Relaxed surfaces of Ca3Co8Ge7GaKSr (I4mm)

Miller indices refer to the conventional cell with roughly a = 3.9 Å, c = 50.1 Å. A slab's termination, or an adsorbate's site, needn't be the most stable one. Unless it was free, the lattice is the bulk crystal's, which may come from another functional.

A (001) slab (3 Ca, 8 Co, 1 Ga, 7 Ge, 1 K and 1 Sr atoms), relaxed in r2SCAN+rVV10 with the first 12 atoms held:
21
Lattice="3.9549 0 0 0 3.9549 0 0 0 36.5764" pbc="T T F"
Ca 1.977 1.977 12.987
Ge 0 0 14.331
Co 1.977 0 15.537
Co 0 1.977 15.537
Ge 1.977 1.977 16.74
Ca 0 0 18.08
Ge 1.977 1.977 19.429
Co 1.977 0 20.633
Co 0 1.977 20.633
Ge 0 0 21.845
Ca 1.977 1.977 23.202
Ge 0 0 24.526
Sr 0 0 7.811
Ge 1.977 1.977 9.182
Co 1.977 0 10.436
Co 0 1.977 10.436
Ge 0 0 11.638
Co 1.977 0 25.666
Co 0 1.977 25.666
Ga 1.977 1.977 26.893
K 0 0 28.719
